Relaxed crystal structures

Y4Ge3 (I-43d), relaxed in PBEsol:
{"group": "I-43d", "cell": {"a": 8.74}, "sites": [["Y", "16c", 0.0663, 0.0663, 0.0663], ["Ge", "12a", 0.375, 0, 0.25]]}

Dy3Al4 (Immm), relaxed in r2SCAN:
{"group": "Immm", "cell": {"a": 3.628, "b": 4.463, "c": 19.638}, "sites": [["Dy", "2a", 0, 0, 0], ["Dy", "4j", 0.5, 0, 0.305], ["Al", "4i", 0, 0, 0.4338], ["Al", "4j", 0.5, 0, 0.1385]]}

Dy3Al4 (P-4m2), relaxed in r2SCAN:
{"group": "P-4m2", "cell": {"a": 5.355, "c": 5.867}, "sites": [["Dy", "1b", 0.5, 0.5, 0], ["Dy", "2g", 0, 0.5, 0.3754], ["Al", "4j", 0.2551, 0, 0.1568]]}
